Relaxed surfaces of Pb3Cl2V2O8 (P2/c)

Miller indices refer to the conventional cell with roughly a = 15.2 Å, b = 5.8 Å, c = 5.3 Å, beta = 100.0°. A slab's termination, or an adsorbate's site, needn't be the most stable one. Unless it was free, the lattice is the bulk crystal's, which may come from another functional.

A (100) slab (4 Cl, 16 O, 6 Pb and 4 V atoms), relaxed in r2SCAN+rVV10:
30
Lattice="5.1313 0 0 0 5.6042 0 0 0 27.4344" pbc="T T F"
Cl 0.905 1.482 7.244
Cl 3.47 4.122 7.244
Pb 3.549 1.375 8.631
Pb 0.983 4.229 8.631
O 1.75 0.638 10.227
O 4.316 4.966 10.227
O 4.881 2.366 10.3
O 2.315 3.238 10.3
V 1.183 1.774 11.271
V 3.748 3.83 11.271
O 2.701 2.269 12.365
O 0.136 3.335 12.365
O 0.499 0.679 12.535
O 3.064 4.926 12.535
Pb 3.849 1.171 13.717
Pb 1.283 4.434 13.717
O 2.067 0.679 14.9
O 4.633 4.926 14.9
O 4.996 2.269 15.069
O 2.43 3.335 15.069
V 1.383 1.774 16.163
V 3.949 3.83 16.163
O 2.816 2.366 17.134
O 0.251 3.238 17.134
O 0.815 0.638 17.207
O 3.381 4.966 17.207
Pb 4.148 1.375 18.803
Pb 1.583 4.229 18.803
Cl 1.661 1.482 20.191
Cl 4.227 4.122 20.191

A (100) slab (8 Cl, 32 O, 12 Pb and 8 V atoms), relaxed in r2SCAN+rVV10 with the first 32 atoms held:
60
Lattice="5.1313 0 0 0 5.6042 0 0 0 42.6299" pbc="T T F"
Pb 3.849 1.17 13.717
Pb 1.283 4.435 13.717
O 2.067 0.679 14.899
O 4.633 4.925 14.899
O 4.995 2.269 15.07
O 2.429 3.335 15.07
V 1.383 1.775 16.163
V 3.948 3.829 16.163
O 2.816 2.367 17.135
O 0.25 3.237 17.135
O 0.817 0.635 17.205
O 3.383 4.969 17.205
Pb 4.155 1.374 18.802
Pb 1.589 4.23 18.802
Cl 1.658 1.453 20.154
Cl 4.224 4.151 20.154
Cl 4.247 1.453 22.475
Cl 1.681 4.151 22.475
Pb 1.75 1.374 23.828
Pb 4.316 4.23 23.828
O 5.088 0.635 25.425
O 2.522 4.969 25.425
O 3.089 2.367 25.495
O 0.523 3.237 25.495
V 4.522 1.775 26.467
V 1.957 3.829 26.467
O 0.91 2.269 27.56
O 3.476 3.335 27.56
O 3.838 0.679 27.731
O 1.272 4.925 27.731
Pb 2.056 1.17 28.913
Pb 4.622 4.435 28.913
Cl 0.905 1.482 7.244
Cl 3.47 4.122 7.244
Pb 3.549 1.375 8.631
Pb 0.983 4.229 8.631
O 1.75 0.638 10.227
O 4.316 4.966 10.227
O 4.881 2.366 10.3
O 2.315 3.238 10.3
V 1.183 1.774 11.271
V 3.748 3.83 11.271
O 2.701 2.269 12.365
O 0.136 3.335 12.365
O 0.499 0.679 12.535
O 3.064 4.926 12.535
O 0.275 0.679 30.095
O 2.841 4.926 30.095
O 3.204 2.269 30.265
O 0.638 3.335 30.265
V 4.722 1.774 31.359
V 2.157 3.83 31.359
O 1.024 2.366 32.329
O 3.59 3.238 32.329
O 4.155 0.638 32.403
O 1.589 4.966 32.403
Pb 2.356 1.375 33.998
Pb 4.922 4.229 33.998
Cl 5 1.482 35.386
Cl 2.435 4.122 35.386
